Relaxed structures from a DFT study of interstitial H near the interface of amorphous HfO2 on amorphous InGaZn4O7

They can include metastable forms and reference structures, such as a clean host or a free molecule. Learned potentials proposed many of the starting structures, and made any amorphous part.

A periodic cell (Ga11HHf40In11O157Zn44, charge +1), relaxed in r2SCAN:
264
Lattice="11 0 0 0 11 0 0 0 26.5684" pbc="T T T"
O 4.388 8.623 0.166
O 10.954 7.106 0.551
O 2.948 6.48 0.685
In 1.433 2.493 0.874
O 6.781 8.943 0.904
O 9.724 9.483 0.868
Zn 7.357 7.084 1.116
Zn 0.186 10.73 1.136
O 6.186 5.534 1.314
Zn 5.912 1.79 1.441
O 1.272 4.463 1.49
Zn 2.876 8.35 1.511
O 1.903 9.963 1.469
O 5.189 10.972 1.51
In 7.989 10.484 1.593
O 10.832 1.541 2.035
Zn 4.439 5.991 1.985
Zn 3.352 0.065 2.165
Zn 10.169 7.897 2.188
O 7.798 1.427 2.291
O 2.611 1.845 2.489
O 5.366 3.252 2.544
Zn 5.555 9.113 2.513
O 8.891 4.109 2.688
Zn 6.912 4.353 2.71
Ga 9.283 2.346 2.806
O 8.426 7.245 2.783
O 4.258 7.778 2.893
Zn 1.471 5.17 3.234
O 3.452 5.406 3.616
O 0.115 6.508 3.647
O 7.056 9.944 3.575
Zn 0.979 1.837 3.736
In 3.733 3.204 3.748
O 10.272 9.176 3.899
O 4.004 10.569 4.005
In 9.04 5.705 4.13
Zn 5.801 0.228 4.384
O 1.717 3.521 4.449
O 9.961 1.869 4.53
Zn 8.224 8.703 4.484
O 7.084 4.878 4.625
Ga 3.619 7.025 4.629
O 2.199 8.351 4.556
Zn 10.159 10.93 4.74
Ga 0.412 7.955 4.765
O 5.045 2.057 5.021
O 1.278 0.292 5.094
Ga 2.75 10.024 5.166
Zn 6.378 3.358 5.491
O 8.283 7.194 5.672
O 5.057 7.375 5.723
Zn 1.056 4.693 5.926
O 10.057 4.962 5.865
Zn 9.573 3.07 6.124
Zn 6.534 6.141 6.108
O 8.896 10.369 6.101
O 2.398 6.1 6.253
O 6.02 10.843 6.378
Ga 1.193 1.355 6.644
O 0.103 7.936 6.57
O 7.78 2.416 6.732
Zn 5.375 8.983 6.746
Zn 4.689 1.304 6.764
Ga 7.702 0.497 6.936
O 0.474 3.003 6.93
O 5.353 4.497 6.878
O 3.306 9.489 6.88
In 9.474 6.578 7.331
O 2.865 1.131 7.391
Zn 10.221 9.566 7.378
Zn 3.72 5.305 7.483
Zn 2.001 7.672 7.548
O 0.087 0.32 7.698
O 7.631 5.53 7.967
O 6.36 8.347 8.348
In 6.588 3.657 8.422
O 5.241 2.018 8.499
Ga 2.677 10.466 8.462
O 7.714 0.274 8.748
Zn 0.653 3.891 8.726
O 10.695 5.574 8.734
O 3.495 6.909 8.84
O 9.415 8.39 8.752
O 1.455 9.108 8.82
O 2.616 4.155 8.878
Zn 3.328 2.366 9.204
Ga 0.242 0.935 9.439
Zn 4.645 8.364 9.447
Zn 5.758 0.547 9.622
In 6.745 6.465 9.606
O 4.205 10.258 9.589
O 2.048 0.786 9.822
O 10.682 2.607 9.818
In 7.723 9.35 9.797
O 5.35 4.901 10.022
In 10.961 8.95 10.316
Zn 8.279 1.365 10.424
O 7.377 3.13 10.407
In 3.293 5.519 10.443
O 10.111 10.885 10.383
Ga 10.29 5.924 10.468
O 8.437 6.129 10.88
O 6.058 8.003 10.856
O 4.08 2.106 11.035
O 0.557 7.114 11.069
O 6.916 10.991 11.094
Zn 5.581 3.363 11.358
O 8.947 8.87 11.501
In 3.331 10.996 11.521
Zn 8.421 4.278 11.642
O 10.421 4.562 11.73
Zn 10.778 2.639 11.775
O 1.589 9.804 11.919
O 2.29 4.599 12.072
O 3.715 6.893 12.096
Zn 2.074 7.965 12.172
Zn 9.414 10.636 12.24
O 9.09 1.611 12.291
Zn 2.752 2.677 12.398
Zn 8.298 7.392 12.547
Ga 5.171 7.955 12.565
O 4.708 9.745 12.581
Zn 6.378 10.784 12.937
O 1.024 1.838 12.98
Zn 0.573 5.457 13.068
O 5.148 4.016 13.159
O 6.542 7.029 13.42
O 3.715 0.952 13.454
O 8.184 4.115 13.57
Zn 3.497 5.142 13.591
Zn 1.046 10.882 13.686
O 6.546 1.617 13.778
O 1.386 7.133 13.774
Ga 8.274 2.281 13.858
O 9.545 6.676 13.885
O 10.209 9.989 13.875
Zn 6.481 5.088 13.984
Zn 10.743 8.137 14.316
O 7.156 9.59 14.281
O 2.962 3.223 14.406
O 10.942 4.286 14.644
Zn 4.074 10.272 14.594
Hf 4.812 2.241 14.67
O 4.511 8.224 14.728
O 2.177 9.743 14.883
Hf 1.146 2.71 14.99
O 9.312 1.535 15.183
Hf 9.284 5.269 15.343
O 3.119 5.774 15.413
Hf 2.571 7.729 15.414
Hf 8.735 10.339 15.36
Hf 6.498 7.849 15.522
O 0.978 0.878 15.615
O 7.263 5.902 15.617
O 4.76 0.696 16.019
O 5.131 3.779 16.025
O 8.46 8.357 16.111
O 8.209 3.771 16.246
O 0.634 7.958 16.154
O 7.525 0.472 16.537
O 10.235 10.019 16.622
O 1.845 3.328 16.828
Hf 1.299 10.287 16.863
O 5.365 6.559 17.019
O 5.865 9.099 17.012
Hf 3.406 4.643 17.083
O 9.812 6.033 17.138
Hf 8.733 2.066 17.218
O 2.885 8.775 17.194
Hf 6.601 4.716 17.372
Hf 10.074 8.047 17.444
Hf 5.839 0.062 17.655
O 1.942 0.692 18.097
O 10.255 3.515 18.085
Hf 4.448 7.92 18.189
O 10.153 1.036 18.306
O 7.247 2.86 18.334
O 2.961 6.206 18.298
Hf 0.916 2.306 18.523
O 4.881 4.25 18.493
O 0.302 9.396 18.651
O 7.68 5.821 18.762
O 8.74 8.661 18.919
O 7.496 0.276 18.999
O 4.725 9.874 18.971
O 5.091 1.487 19.222
Hf 9.562 5.1 19.192
O 2.306 3.774 19.273
O 0.299 6.84 19.359
Hf 9.363 10.598 19.557
O 5.626 7.402 19.819
Hf 4.184 3.222 20.086
Hf 1.861 5.666 20.079
Hf 7.197 1.967 20.297
Hf 7.653 7.647 20.265
O 8.625 3.634 20.404
Hf 1.052 8.743 20.36
O 0.622 1.985 20.536
O 2.773 7.584 20.565
O 2.387 10.283 20.558
Hf 4.349 10.958 20.559
O 10.937 4.651 20.763
O 8.973 1.105 20.851
O 9.002 6.4 20.928
O 5.901 3.399 21.12
O 10.87 10.332 21.07
O 3.321 1.648 21.199
O 3.623 5.06 21.154
O 8.333 9.496 21.298
O 6.167 0.488 21.426
Hf 9.995 2.716 21.572
Hf 4.676 7.372 21.639
Hf 1.574 0.677 21.825
O 4.708 9.422 21.895
O 6.705 7.924 22.142
O 10.934 7.993 22.087
O 1.425 5.975 22.297
Hf 10.257 5.879 22.434
O 7.865 2.507 22.706
O 5.671 5.856 22.678
Hf 6.614 9.981 22.675
Hf 6.586 4.082 22.944
Hf 9.853 9.858 22.851
O 10.863 1.204 22.963
O 1.875 3.404 23.035
O 1.667 9.741 23.028
Hf 3.133 4.831 23.148
O 10.315 3.902 23.241
O 8.274 5.498 23.393
O 3.541 7.227 23.352
Hf 1.515 7.725 23.48
O 8.261 10.904 23.55
O 4.693 3.493 23.664
O 2.319 1.05 23.798
O 8.786 8.299 23.817
Hf 7.088 7.066 24.111
O 5.725 0.6 24.218
Hf 0.672 2.562 24.405
O 10.946 6.711 24.48
O 6.031 8.874 24.494
Hf 7.588 1.483 24.617
O 10.78 9.654 24.727
Hf 4.046 1.912 24.858
Zn 9.163 4.237 24.916
O 2.466 5.675 24.899
O 7.284 3.597 24.98
Hf 1.824 10.449 25.017
O 9.526 1.961 25.206
O 5.578 6.112 25.272
O 2.16 8.43 25.286
Hf 3.895 7.176 25.505
O 3.665 0.034 25.739
O 2.431 2.905 25.66
O 10.976 4.074 25.748
Hf 9.837 8.087 25.651
H 9.93 1.39 25.876
O 8.199 6.935 25.905
O 0.758 0.891 26.064
Hf 5.555 10.165 26.074
O 7.313 0.34 26.292
O 5.224 2.561 26.322
Zn 5.958 4.398 26.265
Hf 1.097 5.629 26.431

A periodic cell (Ga11HHf40In11O157Zn44, charge +1), relaxed in r2SCAN:
264
Lattice="11 0 0 0 11 0 0 0 26.5684" pbc="T T T"
O 4.385 8.623 0.06
O 2.959 6.455 0.635
O 10.923 7.076 0.575
In 1.498 2.537 0.833
O 6.766 8.951 0.923
O 9.729 9.491 0.945
Zn 7.326 7.1 1.149
O 1.925 9.998 1.243
Zn 0.158 10.793 1.196
O 6.176 5.538 1.314
Zn 5.905 1.806 1.435
O 1.296 4.488 1.449
Zn 2.892 8.363 1.417
O 5.219 10.976 1.515
In 7.974 10.5 1.62
O 10.866 1.585 2.045
Zn 4.424 5.998 1.967
Zn 3.36 0.074 2.093
Zn 10.152 7.902 2.214
O 7.797 1.447 2.309
O 2.634 1.854 2.457
Zn 5.539 9.138 2.538
O 5.387 3.254 2.573
O 8.9 4.128 2.689
Zn 6.925 4.362 2.708
Ga 9.293 2.364 2.795
O 8.407 7.255 2.804
O 4.221 7.802 2.84
Zn 1.459 5.185 3.202
O 3.443 5.425 3.598
O 0.11 6.521 3.647
O 7.043 9.956 3.595
Zn 0.989 1.856 3.721
In 3.732 3.221 3.74
O 10.275 9.192 3.918
O 3.986 10.575 3.958
In 9.033 5.716 4.139
Zn 5.778 0.253 4.374
O 1.715 3.541 4.422
O 9.958 1.882 4.529
O 2.192 8.37 4.542
Zn 8.218 8.728 4.516
O 7.082 4.885 4.627
Ga 3.607 7.043 4.604
Zn 10.154 10.951 4.745
Ga 0.411 7.963 4.773
O 5.022 2.067 5.027
O 1.285 0.313 5.081
Ga 2.752 10.042 5.151
Zn 6.367 3.365 5.484
O 8.276 7.204 5.684
O 5.06 7.401 5.675
Zn 1.053 4.706 5.91
O 10.055 4.972 5.865
Zn 9.568 3.079 6.118
Zn 6.522 6.152 6.099
O 8.887 10.373 6.1
O 2.397 6.112 6.239
O 6.01 10.854 6.367
Ga 1.19 1.366 6.637
O 0.102 7.94 6.576
O 7.773 2.423 6.726
Zn 5.37 8.989 6.734
Zn 4.683 1.311 6.77
Ga 7.691 0.505 6.93
O 0.478 3.016 6.918
O 5.349 4.514 6.873
O 3.307 9.507 6.865
In 9.469 6.584 7.336
O 2.858 1.141 7.392
Zn 10.216 9.574 7.378
Zn 3.709 5.309 7.478
Zn 1.994 7.676 7.549
O 0.081 0.331 7.688
O 7.631 5.531 7.967
O 6.353 8.349 8.334
In 6.584 3.665 8.417
O 5.237 2.028 8.5
Ga 2.677 10.475 8.456
O 7.705 0.279 8.742
Zn 0.653 3.898 8.717
O 10.699 5.582 8.729
O 3.491 6.916 8.832
O 9.41 8.399 8.75
O 1.453 9.119 8.813
O 2.616 4.164 8.876
Zn 3.323 2.374 9.206
Ga 0.242 0.942 9.432
Zn 4.644 8.37 9.438
Zn 5.754 0.558 9.626
In 6.745 6.471 9.602
O 4.204 10.264 9.584
O 2.047 0.792 9.82
O 10.685 2.615 9.811
In 7.717 9.356 9.794
O 5.351 4.908 10.022
In 10.96 8.959 10.313
Zn 8.279 1.367 10.42
O 7.375 3.132 10.402
In 3.296 5.526 10.442
O 10.108 10.895 10.377
Ga 10.295 5.93 10.464
O 6.063 8.014 10.845
O 8.441 6.134 10.872
O 4.082 2.109 11.034
O 0.56 7.122 11.059
O 6.915 10.998 11.093
Zn 5.581 3.369 11.359
In 3.331 0 11.521
O 8.95 8.881 11.497
Zn 8.425 4.28 11.628
O 10.426 4.565 11.721
Zn 10.78 2.64 11.771
O 1.588 9.808 11.914
O 2.296 4.606 12.071
O 3.722 6.905 12.084
Zn 2.078 7.969 12.161
Zn 9.419 10.643 12.242
O 9.09 1.616 12.286
Zn 2.752 2.679 12.395
Zn 8.306 7.399 12.537
Ga 5.177 7.964 12.559
O 4.713 9.752 12.577
Zn 6.381 10.793 12.94
O 1.025 1.833 12.977
Zn 0.58 5.457 13.06
O 5.148 4.024 13.161
O 6.552 7.043 13.41
O 3.718 0.955 13.455
O 8.185 4.119 13.555
Zn 3.49 5.133 13.61
Zn 1.048 10.884 13.687
O 6.543 1.627 13.779
O 1.396 7.131 13.762
Ga 8.273 2.285 13.852
O 9.554 6.679 13.867
O 10.213 9.992 13.877
Zn 6.484 5.103 13.965
Zn 10.75 8.138 14.307
O 7.159 9.603 14.288
O 2.96 3.224 14.391
O 10.943 4.283 14.631
Zn 4.083 10.278 14.594
Hf 4.811 2.247 14.677
O 4.522 8.227 14.723
O 2.185 9.75 14.878
Hf 1.147 2.709 14.987
O 9.312 1.536 15.174
Hf 9.282 5.268 15.317
O 3.111 5.772 15.437
Hf 2.583 7.729 15.399
Hf 8.743 10.34 15.371
Hf 6.51 7.857 15.521
O 0.978 0.883 15.632
O 7.262 5.906 15.601
O 4.769 0.697 16.019
O 5.113 3.78 16.038
O 0.644 7.956 16.136
O 8.468 8.353 16.108
O 8.201 3.774 16.225
O 7.538 0.471 16.554
O 10.243 10.009 16.631
O 1.859 3.314 16.815
Hf 1.311 10.274 16.859
O 5.378 6.563 17.016
O 5.88 9.1 17.027
Hf 3.4 4.65 17.118
O 9.811 6.023 17.107
Hf 8.742 2.081 17.206
O 2.9 8.759 17.181
Hf 6.605 4.722 17.363
Hf 10.098 8.027 17.442
Hf 5.839 0.068 17.668
O 1.954 0.66 18.123
O 10.265 3.512 18.06
Hf 4.469 7.923 18.184
O 10.156 1.03 18.288
O 7.252 2.858 18.323
O 2.985 6.223 18.351
Hf 0.922 2.286 18.507
O 4.897 4.27 18.501
O 0.358 9.353 18.624
O 7.69 5.836 18.748
O 8.766 8.651 18.922
O 7.481 0.257 19.02
O 4.687 9.883 18.973
O 5.097 1.483 19.215
O 2.318 3.783 19.227
Hf 9.584 5.106 19.169
O 0.28 6.786 19.299
Hf 9.358 10.604 19.542
O 5.613 7.411 19.843
Hf 4.193 3.214 20.074
Hf 1.841 5.641 20.094
Hf 7.208 1.98 20.3
Hf 7.656 7.637 20.253
O 8.649 3.629 20.374
Hf 1.064 8.741 20.359
O 0.621 1.98 20.512
Hf 4.355 10.961 20.582
O 10.939 4.652 20.747
O 2.732 7.528 20.683
O 8.982 1.111 20.838
O 2.406 10.245 20.762
O 8.974 6.374 20.932
O 10.885 10.329 21.013
O 5.905 3.417 21.1
O 3.329 1.661 21.176
O 3.549 4.931 21.24
O 8.385 9.506 21.305
O 6.165 0.518 21.437
Hf 10.007 2.732 21.559
Hf 4.69 7.374 21.688
Hf 1.571 0.751 21.881
O 4.764 9.425 21.889
O 10.983 7.908 21.997
O 6.753 7.949 22.148
O 1.404 5.86 22.349
Hf 10.206 5.878 22.457
O 7.853 2.53 22.676
O 5.724 5.888 22.681
Hf 6.655 10.013 22.676
Hf 9.922 9.86 22.795
O 1.688 3.072 22.89
O 10.809 1.126 22.959
Hf 6.53 4.06 22.957
Hf 2.878 4.532 23.139
O 10.294 3.916 23.219
O 1.239 9.687 23.232
O 8.281 5.485 23.438
O 3.595 7.454 23.412
Hf 1.553 7.656 23.459
O 4.621 3.449 23.612
O 8.317 10.883 23.55
O 2.43 0.839 23.808
O 8.937 8.244 23.79
Hf 7.121 7.074 24.083
O 5.741 0.598 24.246
Hf 0.487 2.448 24.506
O 10.961 6.738 24.495
O 6.165 8.913 24.49
Hf 7.73 1.497 24.632
Hf 4.082 1.854 24.845
O 2.461 5.676 24.797
Zn 9.124 4.131 24.9
O 7.186 3.576 24.97
O 10.52 9.978 25
O 9.535 2.032 25.146
Hf 1.877 10.414 25.184
O 5.622 6.131 25.267
O 2.011 8.361 25.341
H 10.062 10.749 25.373
O 2.386 2.924 25.505
Hf 3.916 7.131 25.459
O 10.972 4.11 25.728
Hf 9.821 8.05 25.693
O 3.705 0.042 25.825
O 8.194 6.998 25.937
O 0.821 0.92 26.1
Hf 5.609 10.171 26.057
O 7.347 0.344 26.301
Zn 5.921 4.394 26.272
O 5.11 2.6 26.375
Hf 1.097 5.657 26.379

A periodic cell (Ga11HHf40In11O157Zn44, charge -1), relaxed in r2SCAN:
264
Lattice="11 0 0 0 11 0 0 0 26.5684" pbc="T T T"
O 4.448 8.632 0.101
O 2.995 6.492 0.619
O 10.963 7.098 0.56
O 9.745 9.455 0.749
In 1.477 2.557 0.832
O 6.83 9.047 0.919
Zn 0.081 10.852 1.048
Zn 7.34 7.158 1.094
O 6.186 5.588 1.274
O 1.856 10.001 1.315
Zn 2.869 8.398 1.354
O 5.145 0.027 1.494
Zn 5.817 1.874 1.453
O 1.377 4.522 1.464
In 8.041 10.603 1.648
O 10.835 1.728 1.931
Zn 4.406 5.937 1.942
Zn 3.291 0.071 2.115
Zn 10.168 7.978 2.173
O 7.637 1.621 2.267
Zn 5.54 9.187 2.447
O 2.577 1.852 2.485
O 5.233 3.401 2.503
O 8.857 4.184 2.621
Ga 9.231 2.404 2.715
Zn 6.884 4.363 2.662
O 8.417 7.264 2.763
O 4.256 7.821 2.77
H 9.505 10.937 2.79
Zn 1.471 5.16 3.238
O 3.43 5.471 3.644
O 6.98 9.946 3.603
Zn 0.896 1.853 3.694
O 0.104 6.404 3.718
In 3.669 3.216 3.762
O 10.279 9 3.966
O 3.937 10.553 3.965
In 9.018 5.7 4.105
Zn 5.728 0.218 4.374
Zn 8.175 8.629 4.367
Zn 9.921 10.914 4.444
O 9.916 1.956 4.453
O 1.683 3.515 4.465
Ga 3.701 7.154 4.46
O 7.043 4.879 4.595
O 2.197 8.316 4.592
Ga 0.425 7.843 4.826
O 1.23 0.299 5.045
O 5 2.057 4.999
Ga 2.681 10.041 5.145
Zn 6.326 3.367 5.457
O 8.221 7.192 5.665
O 5.027 7.406 5.687
Zn 0.943 4.642 5.936
O 9.958 4.944 5.887
Zn 9.498 3.045 6.063
Zn 6.489 6.145 6.07
O 8.91 10.495 6.059
O 2.199 6.002 6.446
O 5.979 10.86 6.378
Ga 1.129 1.314 6.602
O 0.052 7.91 6.621
Zn 4.622 1.295 6.746
O 7.707 2.437 6.728
Zn 5.32 9.005 6.742
Ga 7.657 0.521 6.911
O 0.364 2.932 6.936
O 5.317 4.513 6.866
O 3.302 9.58 6.853
In 9.418 6.561 7.321
Zn 10.13 9.569 7.279
O 2.807 1.183 7.394
Zn 3.656 5.256 7.459
O 0.192 0.188 7.734
Zn 1.869 7.526 7.667
O 7.594 5.524 7.981
O 6.317 8.348 8.337
In 6.56 3.649 8.401
Ga 2.628 10.454 8.436
O 5.211 2.016 8.481
O 7.697 0.271 8.726
Zn 0.616 3.876 8.697
O 10.667 5.573 8.734
O 9.371 8.412 8.725
O 2.572 4.12 8.916
O 3.514 6.864 8.866
O 1.53 9.012 8.904
Zn 3.294 2.336 9.19
Ga 0.237 0.915 9.434
Zn 4.599 8.364 9.44
Zn 5.737 0.541 9.591
In 6.698 6.459 9.603
O 4.186 10.26 9.569
O 2.035 0.757 9.835
O 10.65 2.58 9.801
In 7.682 9.344 9.78
O 5.344 4.869 10.035
In 10.921 8.932 10.269
Zn 8.273 1.346 10.407
O 7.365 3.105 10.392
In 3.294 5.483 10.449
O 10.1 10.874 10.383
Ga 10.258 5.908 10.467
O 8.406 6.114 10.875
O 6.029 7.997 10.851
O 4.067 2.09 11.028
O 0.498 7.114 11.089
O 6.891 10.989 11.074
Zn 5.576 3.329 11.354
O 8.915 8.864 11.483
In 3.327 10.975 11.508
Zn 8.396 4.257 11.624
O 10.4 4.54 11.717
Zn 10.757 2.618 11.759
O 1.586 9.794 11.93
O 2.272 4.589 12.075
O 3.701 6.877 12.103
Zn 2.051 7.95 12.157
Zn 9.409 10.614 12.237
O 9.074 1.588 12.288
Zn 2.738 2.661 12.38
Zn 8.293 7.383 12.537
Ga 5.156 7.942 12.572
O 4.71 9.736 12.577
Zn 6.38 10.777 12.926
O 1.012 1.822 12.955
Zn 0.561 5.447 13.052
O 5.14 4.006 13.152
O 3.713 0.936 13.447
O 6.541 7.02 13.412
O 8.173 4.099 13.552
Zn 3.481 5.126 13.596
Zn 1.053 10.855 13.672
O 6.54 1.611 13.771
O 1.392 7.114 13.774
Ga 8.272 2.268 13.861
O 9.547 6.662 13.866
O 10.21 9.965 13.867
Zn 6.474 5.079 13.973
Zn 10.749 8.116 14.32
O 7.17 9.588 14.267
O 2.948 3.205 14.378
O 10.933 4.269 14.618
Zn 4.08 10.263 14.588
Hf 4.803 2.236 14.662
O 4.522 8.208 14.714
O 2.19 9.719 14.874
Hf 1.133 2.688 14.968
O 9.33 1.529 15.175
Hf 9.282 5.254 15.327
O 3.119 5.753 15.421
Hf 2.585 7.71 15.418
Hf 8.749 10.322 15.361
Hf 6.512 7.843 15.522
O 0.99 0.849 15.577
O 7.267 5.89 15.6
O 4.764 0.692 16.01
O 5.11 3.766 16.023
O 0.652 7.944 16.15
O 8.474 8.344 16.102
O 8.205 3.752 16.219
O 7.534 0.47 16.516
O 10.254 9.997 16.615
O 1.839 3.308 16.79
Hf 1.318 10.277 16.852
O 5.393 6.578 17.007
O 5.879 9.11 16.996
Hf 3.396 4.624 17.103
O 9.826 6.024 17.101
Hf 8.736 2.061 17.224
O 2.908 8.778 17.183
Hf 6.615 4.718 17.37
Hf 10.109 8.028 17.461
Hf 5.853 0.078 17.652
O 1.958 0.697 18.063
O 10.264 3.515 18.051
Hf 4.475 7.926 18.188
O 10.177 1.031 18.277
O 7.256 2.876 18.328
O 2.98 6.225 18.282
Hf 0.921 2.304 18.505
O 4.899 4.272 18.485
O 0.34 9.392 18.641
O 7.704 5.811 18.726
O 8.755 8.672 18.899
O 7.525 0.312 18.979
O 4.746 9.883 18.96
O 5.096 1.493 19.189
O 2.334 3.801 19.196
Hf 9.588 5.112 19.173
O 0.289 6.835 19.285
Hf 9.382 10.606 19.559
O 5.659 7.425 19.814
Hf 4.204 3.232 20.079
Hf 1.858 5.675 20.063
Hf 7.233 1.998 20.316
Hf 7.68 7.694 20.291
O 8.676 3.644 20.366
Hf 1.097 8.781 20.364
O 0.657 1.996 20.507
O 2.413 10.32 20.547
Hf 4.373 10.976 20.548
O 2.791 7.579 20.556
O 10.976 4.673 20.719
O 9.011 1.128 20.83
O 9.006 6.41 20.925
O 10.904 10.351 21.047
O 5.915 3.423 21.091
O 3.356 1.671 21.19
O 3.588 5.005 21.164
O 8.37 9.523 21.264
O 6.184 0.526 21.412
Hf 10.041 2.749 21.561
Hf 4.709 7.387 21.651
Hf 1.605 0.712 21.85
O 4.73 9.454 21.879
O 10.984 8.002 22.047
O 6.725 7.999 22.147
O 1.434 5.966 22.286
Hf 10.246 5.908 22.467
O 7.876 2.547 22.638
O 5.766 5.886 22.595
Hf 6.612 10.053 22.713
Hf 9.902 9.873 22.838
O 10.856 1.165 22.929
O 1.76 3.269 22.943
Hf 6.569 4.079 22.96
O 1.71 9.735 23.007
Hf 2.978 4.696 23.122
O 10.327 3.957 23.189
O 3.588 7.305 23.34
O 8.299 5.497 23.425
Hf 1.553 7.732 23.468
O 8.307 10.904 23.539
O 4.647 3.492 23.605
O 2.354 1.012 23.799
O 8.855 8.279 23.763
Hf 7.139 7.091 24.079
O 5.767 0.607 24.216
Hf 0.573 2.467 24.48
O 10.981 6.715 24.459
O 6.088 8.907 24.493
Hf 7.781 1.515 24.658
O 10.83 9.647 24.687
Hf 4.08 1.899 24.833
O 2.488 5.69 24.834
Zn 9.176 4.15 24.892
O 7.214 3.588 24.954
Hf 1.87 10.437 25.046
O 9.572 2.114 25.082
O 5.623 6.11 25.203
O 2.169 8.403 25.295
Hf 3.952 7.175 25.445
O 2.429 2.921 25.58
O 3.708 0.04 25.734
O 0.025 4.11 25.737
Hf 9.866 8.111 25.652
O 8.192 7.019 25.896
O 0.816 0.898 26.027
Hf 5.619 10.214 26.064
Zn 5.947 4.42 26.249
O 7.355 0.393 26.307
O 5.137 2.624 26.34
Hf 1.126 5.662 26.394
